Relaxed structures from a DFT study of the Si vacancy at the perfect screw dislocation in Si (Fd-3m)

They can include metastable forms and reference structures, such as a clean host or a free molecule. Learned potentials proposed many of the starting structures, and made any amorphous part.

The defect in the dipole's cell (Si575), relaxed in r2SCAN:
575
Lattice="20.3435 -18.8596 1.9249 19.8426 18.8596 -1.9245 0 0 15.3992" pbc="T T T"
Si 28.892 9.809 -0.942
Si 13.264 8.998 -0.693
Si 26.663 9.052 -0.711
Si 13.271 6.634 -0.631
Si 15.49 9.786 -0.551
Si 24.406 13.004 -0.563
Si 17.763 5.881 -0.462
Si 24.447 5.917 -0.521
Si 19.969 9.04 -0.487
Si 22.193 9.84 -0.526
Si 15.476 12.145 -0.51
Si 22.181 12.199 -0.473
Si 19.983 6.682 -0.448
Si 17.699 12.939 -0.433
Si 17.796 3.526 -0.325
Si 17.656 15.293 -0.284
Si 19.88 16.104 -0.273
Si 15.739 0.369 -0.035
Si 39.03 0.372 0.038
Si 19.844 18.456 -0.027
Si 5.593 0.437 0.085
Si 28.82 0.478 0.31
Si 13.509 -2.81 0.355
Si 26.871 -2.728 0.444
Si 5.486 2.782 0.357
Si 34.525 3.463 0.408
Si 32.311 2.635 0.532
Si 11.322 -3.702 0.644
Si 7.718 3.508 0.602
Si 11.307 -6.022 0.722
Si 7.71 5.883 0.692
Si 29.093 -6.762 0.771
Si 30.022 6.657 0.867
Si 9.917 9.02 0.945
Si 30.023 9.02 0.934
Si 9.924 6.656 1.036
Si 9.054 -6.69 1.052
Si 31.266 -5.932 1.128
Si 27.788 5.942 1.207
Si 12.132 9.817 1.183
Si 30.816 -3.615 1.344
Si 12.206 2.682 1.341
Si 27.8 3.601 1.304
Si 14.404 5.862 1.338
Si 25.548 9.841 1.253
Si 25.542 12.208 1.311
Si 6.756 -2.668 1.384
Si 16.629 6.655 1.435
Si 23.33 6.7 1.412
Si 16.616 9.013 1.389
Si 23.319 9.059 1.381
Si 18.84 9.81 1.436
Si 14.344 12.94 1.396
Si 4.535 -3.492 1.512
Si 25.59 2.77 1.536
Si 14.424 3.499 1.485
Si 21.109 5.901 1.484
Si 18.824 12.166 1.483
Si 21.045 12.967 1.475
Si 10.287 -0.549 1.6
Si 18.923 2.737 1.634
Si 21.137 3.543 1.614
Si 21.008 15.321 1.619
Si 33.217 -2.829 1.682
Si 25.546 0.412 1.842
Si 33.381 -0.479 1.886
Si 16.79 -0.428 1.947
Si 23.374 -0.394 1.911
Si 2.193 0.415 1.917
Si 12.407 0.357 1.877
Si 19 0.385 1.897
Si 6.674 -0.342 2.031
Si 35.637 0.328 1.953
Si 19.144 -16.132 2.198
Si 21.359 -15.315 2.21
Si 21.314 -3.54 2.194
Si 16.841 -2.782 2.177
Si 23.541 -2.737 2.23
Si 21.345 -12.957 2.333
Si 19.094 -6.699 2.327
Si 21.315 -5.895 2.33
Si 14.626 -3.588 2.285
Si 28.33 -3.535 2.266
Si 35.63 2.682 2.291
Si 4.365 3.58 2.282
Si 16.882 -12.223 2.38
Si 23.564 -12.153 2.4
Si 16.878 -9.864 2.424
Si 23.567 -9.793 2.424
Si 19.1 -9.057 2.375
Si 14.633 -5.944 2.417
Si 14.659 -13.031 2.477
Si 25.788 -8.986 2.548
Si 25.783 -6.631 2.464
Si 10.153 -2.773 2.511
Si 12.414 -9.094 2.63
Si 12.418 -6.744 2.633
Si 28.017 -5.866 2.61
Si 8.815 2.868 2.648
Si 31.173 3.461 2.582
Si 31.158 5.831 2.715
Si 28.96 0.34 2.88
Si 8.71 0.562 2.928
Si 28.894 9.823 2.911
Si 7.932 -5.87 3.042
Si 11.058 5.856 3.027
Si 32.455 -6.671 3.079
Si 28.982 2.708 3.129
Si 13.26 9.033 3.144
Si 7.943 -3.5 3.158
Si 11.063 3.488 3.173
Si 13.275 6.662 3.217
Si 26.674 6.697 3.169
Si 26.667 9.059 3.154
Si 24.449 5.918 3.332
Si 15.491 9.8 3.294
Si 22.189 9.835 3.319
Si 15.475 12.158 3.329
Si 24.403 12.994 3.274
Si 17.756 5.875 3.383
Si 19.978 6.677 3.396
Si 19.966 9.035 3.358
Si 22.179 12.193 3.372
Si 17.699 12.948 3.414
Si 34.613 -3.563 3.483
Si 3.38 -2.721 3.493
Si 15.566 2.706 3.466
Si 17.784 3.517 3.518
Si 24.475 3.561 3.454
Si 36.859 -2.778 3.567
Si 22.261 2.76 3.557
Si 17.655 15.304 3.554
Si 19.878 16.107 3.575
Si 26.844 -0.391 3.691
Si 3.239 -0.379 3.83
Si 20.121 -0.404 3.847
Si 36.862 -0.425 3.811
Si 15.61 0.361 3.82
Si 22.316 0.408 3.817
Si 39.074 0.384 3.85
Si 19.826 18.458 3.845
Si 13.385 -0.457 3.924
Si 5.406 0.437 3.902
Si 32.475 0.341 3.959
Si 22.497 -16.092 4.105
Si 17.969 -3.568 4.114
Si 20.187 -2.757 4.084
Si 18.012 -15.361 4.155
Si 17.978 -5.923 4.246
Si 24.816 -3.503 4.15
Si 13.493 -2.802 4.202
Si 27.144 -2.719 4.178
Si 5.476 2.798 4.207
Si 18.001 -12.999 4.284
Si 24.697 -12.922 4.327
Si 20.224 -12.186 4.267
Si 20.225 -9.825 4.301
Si 22.45 -9.018 4.335
Si 15.759 -6.727 4.328
Si 22.453 -6.656 4.275
Si 34.511 3.476 4.283
Si 13.542 -12.249 4.449
Si 15.759 -9.085 4.365
Si 24.684 -5.855 4.357
Si 30.52 -0.84 4.414
Si 32.283 2.674 4.443
Si 26.921 -12.128 4.491
Si 13.541 -9.894 4.507
Si 26.927 -9.765 4.494
Si 11.258 -3.526 4.458
Si 7.661 3.695 4.484
Si 29.155 -6.603 4.618
Si 11.265 -5.902 4.557
Si 7.676 6.017 4.553
Si 29.156 -8.982 4.726
Si 30.027 6.643 4.703
Si 30.022 9.009 4.774
Si 9.929 9.064 4.782
Si 9.049 -6.671 4.909
Si 31.337 -5.687 4.881
Si 9.926 6.696 4.87
Si 27.819 5.851 5.037
Si 12.13 9.894 5.001
Si 31.395 -3.236 5.08
Si 27.847 3.466 5.131
Si 25.532 9.864 5.096
Si 6.765 -2.698 5.203
Si 12.216 2.651 5.217
Si 14.404 5.848 5.177
Si 16.616 9.012 5.232
Si 23.311 9.061 5.23
Si 25.525 12.22 5.163
Si 14.363 12.953 5.248
Si 4.541 -3.507 5.347
Si 14.433 3.482 5.335
Si 21.1 5.905 5.33
Si 16.629 6.651 5.282
Si 23.321 6.702 5.258
Si 18.842 9.809 5.282
Si 18.829 12.167 5.327
Si 21.052 12.97 5.321
Si 8.69 0.534 5.449
Si 25.611 2.754 5.368
Si 33.645 -2.723 5.471
Si 18.914 2.739 5.476
Si 21.128 3.548 5.455
Si 21.02 15.327 5.463
Si 25.736 0.405 5.633
Si 6.571 -0.372 5.734
Si 16.786 -0.43 5.747
Si 23.501 -0.386 5.736
Si 18.979 0.386 5.716
Si 33.73 -0.379 5.765
Si 2.192 0.412 5.814
Si 35.882 0.409 5.813
Si 12.303 0.325 5.87
Si 19.165 -16.124 6.036
Si 21.361 -3.531 6.013
Si 16.834 -2.782 6.011
Si 23.613 -2.731 6.026
Si 21.378 -15.314 6.051
Si 14.621 -3.593 6.126
Si 35.699 2.736 6.136
Si 4.359 3.572 6.137
Si 21.358 -12.957 6.178
Si 16.883 -12.215 6.233
Si 23.578 -12.152 6.248
Si 19.104 -9.049 6.225
Si 19.102 -6.691 6.177
Si 21.327 -5.886 6.176
Si 14.66 -13.022 6.339
Si 16.881 -9.855 6.275
Si 23.574 -9.795 6.274
Si 25.803 -6.646 6.327
Si 14.633 -5.948 6.255
Si 12.409 -9.091 6.45
Si 25.801 -9.008 6.399
Si 12.409 -6.733 6.432
Si 28.081 -3.492 6.36
Si 8.823 2.761 6.351
Si 28.029 -5.855 6.505
Si 10.159 -2.882 6.505
Si 31.127 3.49 6.479
Si 31.141 5.857 6.577
Si 10.268 -0.576 6.777
Si 28.891 9.81 6.752
Si 32.451 -6.563 6.897
Si 7.913 -5.865 6.9
Si 30.396 -0.554 6.856
Si 11.041 5.862 6.86
Si 7.908 -3.499 7.038
Si 11.032 3.49 6.989
Si 13.268 6.655 7.039
Si 26.664 6.707 6.961
Si 13.261 9.027 6.957
Si 26.659 9.06 6.971
Si 30.279 -2.851 7.057
Si 28.919 2.774 7.115
Si 15.492 9.79 7.14
Si 24.402 13.002 7.137
Si 17.761 5.884 7.234
Si 24.448 5.911 7.166
Si 19.982 6.684 7.249
Si 19.965 9.042 7.211
Si 22.19 9.842 7.171
Si 15.484 12.146 7.177
Si 22.175 12.201 7.228
Si 3.399 -2.725 7.334
Si 15.583 2.714 7.322
Si 24.471 3.552 7.285
Si 17.707 12.94 7.262
Si 34.723 -3.562 7.371
Si 36.928 -2.765 7.45
Si 22.254 2.757 7.39
Si 17.795 3.528 7.371
Si 17.697 15.293 7.421
Si 19.906 16.103 7.433
Si 22.308 0.402 7.609
Si 32.446 0.353 7.648
Si 13.575 -0.452 7.74
Si 3.367 -0.381 7.688
Si 20.097 -0.404 7.665
Si 26.686 -0.368 7.701
Si 36.895 -0.418 7.723
Si 15.739 0.37 7.66
Si 39.079 0.393 7.735
Si 19.856 18.455 7.68
Si 5.592 0.436 7.782
Si 17.97 -3.561 7.946
Si 20.194 -2.756 7.903
Si 22.49 -16.093 7.965
Si 18.061 -15.318 7.998
Si 18.027 -12.969 8.13
Si 20.243 -12.17 8.111
Si 20.232 -9.816 8.148
Si 22.447 -6.66 8.125
Si 17.972 -5.917 8.091
Si 24.668 -3.503 8.052
Si 13.508 -2.811 8.051
Si 28.777 0.575 8.059
Si 5.486 2.781 8.055
Si 34.541 3.49 8.117
Si 24.692 -12.931 8.186
Si 15.756 -9.078 8.214
Si 22.452 -9.015 8.182
Si 15.752 -6.721 8.176
Si 24.669 -5.859 8.207
Si 26.887 -2.695 8.172
Si 13.53 -12.226 8.302
Si 11.32 -3.702 8.341
Si 32.324 2.673 8.256
Si 7.718 3.505 8.299
Si 26.907 -12.129 8.39
Si 13.528 -9.862 8.354
Si 26.911 -9.778 8.375
Si 11.306 -6.021 8.418
Si 7.71 5.879 8.388
Si 29.148 -6.667 8.502
Si 29.145 -9.03 8.59
Si 30.018 6.676 8.565
Si 9.923 9.012 8.642
Si 30.024 9.033 8.632
Si 9.053 -6.689 8.748
Si 9.924 6.65 8.73
Si 31.361 -5.898 8.867
Si 27.765 6.013 8.889
Si 12.157 9.757 8.872
Si 25.547 9.838 8.947
Si 31.376 -3.543 9.044
Si 12.206 2.681 9.034
Si 27.754 3.699 8.976
Si 14.399 5.871 9.02
Si 25.541 12.205 9.009
Si 6.747 -2.671 9.087
Si 16.627 6.657 9.133
Si 23.331 6.697 9.104
Si 16.61 9.016 9.089
Si 23.317 9.057 9.076
Si 18.835 9.81 9.137
Si 14.369 12.914 9.102
Si 4.523 -3.494 9.216
Si 25.572 2.794 9.23
Si 14.422 3.505 9.174
Si 21.108 5.899 9.179
Si 18.815 12.167 9.19
Si 21.038 12.964 9.18
Si 33.591 -2.789 9.295
Si 10.286 -0.55 9.3
Si 18.923 2.737 9.328
Si 21.139 3.541 9.305
Si 20.994 15.317 9.343
Si 25.502 0.436 9.526
Si 16.791 -0.426 9.642
Si 23.339 -0.381 9.601
Si 33.507 -0.445 9.577
Si 2.201 0.411 9.621
Si 12.408 0.356 9.573
Si 19.001 0.385 9.588
Si 6.667 -0.345 9.732
Si 35.723 0.37 9.651
Si 19.167 -16.115 9.894
Si 21.377 -15.304 9.908
Si 21.283 -3.539 9.877
Si 16.85 -2.78 9.864
Si 23.489 -2.725 9.905
Si 21.353 -12.949 10.031
Si 19.092 -6.697 10.023
Si 21.309 -5.893 10.023
Si 14.633 -3.586 9.977
Si 35.667 2.713 9.99
Si 4.362 3.568 9.983
Si 16.891 -12.211 10.079
Si 23.57 -12.149 10.099
Si 16.88 -9.855 10.123
Si 23.568 -9.791 10.124
Si 19.102 -9.053 10.072
Si 14.636 -5.941 10.113
Si 14.668 -13.011 10.179
Si 25.788 -6.63 10.179
Si 28.042 -3.494 10.221
Si 10.153 -2.774 10.21
Si 12.417 -9.087 10.328
Si 25.786 -8.985 10.254
Si 12.419 -6.738 10.33
Si 8.811 2.861 10.346
Si 31.16 3.494 10.29
Si 28.023 -5.862 10.358
Si 31.157 5.856 10.416
Si 28.791 0.582 10.548
Si 8.706 0.556 10.628
Si 28.894 9.829 10.612
Si 7.931 -5.871 10.741
Si 11.058 5.84 10.722
Si 32.508 -6.76 10.781
Si 28.91 2.884 10.818
Si 7.942 -3.501 10.857
Si 30.229 -2.763 10.934
Si 11.062 3.476 10.869
Si 13.279 6.636 10.919
Si 26.665 6.715 10.877
Si 13.267 8.997 10.855
Si 26.663 9.071 10.858
Si 24.443 5.929 11.033
Si 15.489 9.789 11.005
Si 22.19 9.83 11.019
Si 24.403 12.987 10.977
Si 17.755 5.874 11.081
Si 19.979 6.674 11.095
Si 19.965 9.032 11.058
Si 15.466 12.148 11.053
Si 22.177 12.189 11.074
Si 17.687 12.942 11.129
Si 34.705 -3.594 11.206
Si 3.37 -2.729 11.208
Si 15.565 2.712 11.162
Si 17.786 3.516 11.217
Si 24.463 3.574 11.156
Si 36.912 -2.786 11.29
Si 22.252 2.767 11.258
Si 17.612 15.295 11.311
Si 19.846 16.099 11.309
Si 26.754 -0.334 11.404
Si 3.234 -0.387 11.539
Si 20.109 -0.399 11.547
Si 36.88 -0.432 11.523
Si 15.613 0.365 11.518
Si 22.301 0.416 11.52
Si 13.388 -0.456 11.622
Si 5.401 0.427 11.607
Si 32.501 0.363 11.599
Si 39.084 0.382 11.559
Si 19.812 18.45 11.561
Si 22.497 -16.098 11.807
Si 17.958 -3.565 11.811
Si 20.17 -2.752 11.779
Si 30.379 -0.545 11.844
Si 18.04 -15.34 11.853
Si 17.976 -5.92 11.943
Si 24.615 -3.496 11.888
Si 13.5 -2.801 11.899
Si 5.468 2.786 11.909
Si 18.012 -12.984 11.983
Si 24.687 -12.938 12.026
Si 20.231 -12.18 11.966
Si 20.221 -9.823 12
Si 22.441 -9.022 12.033
Si 15.758 -6.722 12.026
Si 22.432 -6.663 11.974
Si 26.821 -2.672 11.974
Si 34.525 3.491 11.972
Si 13.544 -12.235 12.149
Si 15.761 -9.079 12.065
Si 24.65 -5.857 12.056
Si 32.304 2.686 12.12
Si 26.909 -12.159 12.191
Si 13.542 -9.883 12.208
Si 26.905 -9.805 12.194
Si 11.264 -3.525 12.155
Si 7.654 3.675 12.186
Si 29.131 -6.699 12.344
Si 11.267 -5.9 12.256
Si 7.665 5.992 12.254
Si 29.132 -9.055 12.434
Si 30.023 6.653 12.407
Si 9.92 9 12.486
Si 30.022 9.016 12.476
Si 9.05 -6.667 12.608
Si 9.919 6.649 12.572
Si 31.378 -6.032 12.674
Si 31.389 -3.719 12.774
Si 27.81 5.88 12.757
Si 12.136 9.776 12.75
Si 25.535 9.859 12.808
Si 6.766 -2.702 12.905
Si 12.216 2.65 12.918
Si 27.823 3.506 12.865
Si 14.404 5.845 12.889
Si 16.617 9.006 12.94
Si 23.312 9.061 12.933
Si 25.529 12.215 12.868
Si 14.434 3.479 13.04
Si 21.1 5.905 13.033
Si 16.63 6.646 12.986
Si 23.32 6.703 12.964
Si 18.842 9.805 12.985
Si 18.827 12.164 13.035
Si 14.325 12.923 12.974
Si 21.051 12.967 13.024
Si 4.543 -3.513 13.053
Si 33.555 -2.818 13.123
Si 25.59 2.783 13.084
Si 8.69 0.528 13.151
Si 18.913 2.739 13.179
Si 21.128 3.549 13.162
Si 21.018 15.324 13.173
Si 33.652 -0.459 13.433
Si 6.572 -0.377 13.438
Si 16.786 -0.427 13.45
Si 23.474 -0.374 13.449
Si 18.979 0.387 13.423
Si 25.7 0.441 13.361
Si 2.181 0.402 13.523
Si 35.818 0.357 13.5
Si 12.306 0.324 13.57
Si 19.167 -16.127 13.739
Si 21.292 -3.53 13.738
Si 16.835 -2.779 13.716
Si 21.378 -15.32 13.754
Si 14.623 -3.591 13.829
Si 23.508 -2.719 13.773
Si 35.675 2.699 13.827
Si 4.349 3.559 13.84
Si 21.352 -12.964 13.88
Si 16.887 -12.21 13.932
Si 23.57 -12.164 13.949
Si 19.101 -9.05 13.927
Si 19.092 -6.693 13.879
Si 21.311 -5.887 13.877
Si 14.665 -13.012 14.038
Si 16.88 -9.853 13.976
Si 23.558 -9.809 13.972
Si 25.769 -6.672 14.015
Si 14.635 -5.946 13.957
Si 27.953 -3.516 13.976
Si 25.782 -9.032 14.094
Si 12.411 -6.73 14.134
Si 8.822 2.754 14.055
Si 12.41 -9.087 14.152
Si 27.986 -5.887 14.188
Si 10.165 -2.885 14.204
Si 31.129 3.476 14.16
Si 31.139 5.846 14.272
Si 30.359 -0.615 14.35
Si 10.27 -0.578 14.477
Si 7.915 -5.867 14.602
Si 30.17 -2.925 14.565
Si 11.041 5.849 14.571
Si 32.458 -6.731 14.671
Si 7.915 -3.501 14.738
Si 11.031 3.481 14.695
Si 26.67 6.695 14.695
Si 28.936 2.719 14.804
Si 3.399 -2.727 15.038
Si 15.583 2.713 15.027
Si 24.468 3.562 15.008
Si 34.503 -3.593 15.134
Si 22.253 2.761 15.103
Si 36.777 -2.795 15.193
Si 32.376 0.304 15.298
Si 22.309 0.407 15.333
Si 13.575 -0.451 15.443
Si 3.367 -0.382 15.391
Si 20.098 -0.402 15.378
Si 26.691 -0.389 15.395
Si 36.828 -0.443 15.429
Si 20.175 -2.753 15.637
Si 22.48 -16.104 15.67
Si 18.041 -15.343 15.697
Si 17.957 -3.561 15.664
Si 24.647 -3.52 15.744
Si 18.014 -12.988 15.83
Si 20.232 -12.183 15.812
Si 20.223 -9.828 15.849
Si 22.431 -6.67 15.823
Si 17.97 -5.918 15.796
Si 24.678 -12.948 15.886
Si 15.754 -9.081 15.917
Si 22.443 -9.026 15.882
Si 15.75 -6.723 15.88
Si 24.65 -5.873 15.898
Si 13.528 -12.232 16.001
Si 26.891 -12.155 16.089
Si 13.526 -9.866 16.056
Si 26.885 -9.813 16.068
Si 29.118 -9.099 16.277
